Relaxed structures: Pm-3m CsBr(110) on P-4m2 InGaSb2(112) [zincblende (110)]

2 cells of CsBr(110) on 1 of InGaSb2(112), with [1-10] along [1-10]; the film is strained by +4.9% and +4.1% in the plane and −2.6% along its normal. The learned potential PET-MAD placed the film on the substrate, for up to three pairs of terminations. DFT then relaxed up to 6 Å on each side of the interface, with the rest of the substrate held and the rest of the film rigid, and the same atoms of each slab alone.

The interface (12 Br, 12 Cs, 10 Ga, 10 In and 20 Sb atoms), relaxed in r2SCAN+rVV10:
64
Lattice="6.2857 0 0 0 8.9621 0 0 0 51.84" pbc="T T F"
Sb 1.496 8.559 6.583
Sb 1.278 4.318 6.734
In 2.678 1.993 7.426
Ga 2.702 6.405 7.49
Ga 0.04 4.2 9.107
Sb 4.767 6.367 9.113
In 0.081 8.692 9.059
Sb 4.758 2.045 9.268
Sb 1.571 4.149 11.321
Ga 3.143 1.987 11.398
In 3.143 6.468 11.398
Sb 1.571 8.787 11.476
Sb 4.714 1.944 13.561
In 0 4.263 13.639
Ga 0 8.745 13.639
Sb 4.714 6.583 13.716
Sb 1.571 8.702 15.801
In 3.143 2.059 15.879
Ga 3.143 6.54 15.879
Sb 1.571 4.378 15.956
Sb 4.714 6.498 18.042
Ga 0 4.336 18.119
In 0 8.817 18.119
Sb 4.714 2.174 18.197
Sb 1.571 4.294 20.282
Ga 3.143 2.132 20.359
In 3.143 6.613 20.359
Sb 1.571 8.932 20.437
Sb 4.673 2.052 22.553
In 6.261 4.357 22.576
Ga 0.014 8.898 22.61
Sb 4.747 6.721 22.659
Sb 1.663 4.486 24.831
Ga 3.169 6.692 24.797
Sb 1.563 8.808 24.814
In 3.214 2.119 24.97
Ga 5.925 4.519 26.476
In 6.054 8.814 26.988
Sb 4.393 6.557 27.136
Sb 4.731 2.351 27.333
Br 0.765 8.098 29.607
Cs 3.641 4.921 30.408
Cs 3.802 0.725 30.501
Br 0.58 3.116 30.687
Cs 0.637 0.744 33.34
Br 3.77 7.356 33.313
Br 3.758 2.895 33.511
Cs 0.601 5.17 33.485
Cs 3.767 0.688 36.345
Br 0.624 2.929 36.345
Cs 3.767 5.169 36.345
Br 0.624 7.41 36.345
Cs 0.624 0.688 39.288
Br 3.767 2.929 39.288
Cs 0.624 5.169 39.288
Br 3.767 7.41 39.288
Cs 3.779 0.696 42.242
Br 0.617 2.924 42.245
Cs 3.779 5.177 42.242
Br 0.617 7.405 42.245
Cs 0.623 0.688 45.172
Br 3.763 2.926 45.189
Cs 0.623 5.169 45.172
Br 3.763 7.407 45.189

The strained slab of Pm-3m CsBr(110) alone (12 Br and 12 Cs atoms), relaxed in r2SCAN+rVV10:
24
Lattice="6.2857 0 0 0 8.9621 0 0 0 28" pbc="T T F"
Cs 3.775 0.694 6.637
Br 0.624 2.944 6.624
Cs 3.781 5.176 6.637
Br 0.622 7.427 6.61
Cs 0.635 0.706 9.573
Br 3.772 2.939 9.57
Cs 0.628 5.184 9.571
Br 3.776 7.415 9.559
Cs 3.783 0.695 12.547
Br 0.64 2.936 12.547
Cs 3.783 5.176 12.547
Br 0.64 7.417 12.547
Cs 0.64 0.695 15.489
Br 3.783 2.936 15.489
Cs 0.64 5.176 15.489
Br 3.783 7.417 15.489
Cs 3.795 0.703 18.444
Br 0.632 2.931 18.446
Cs 3.795 5.184 18.444
Br 0.632 7.412 18.446
Cs 0.639 0.695 21.373
Br 3.778 2.933 21.39
Cs 0.639 5.176 21.373
Br 3.778 7.415 21.39
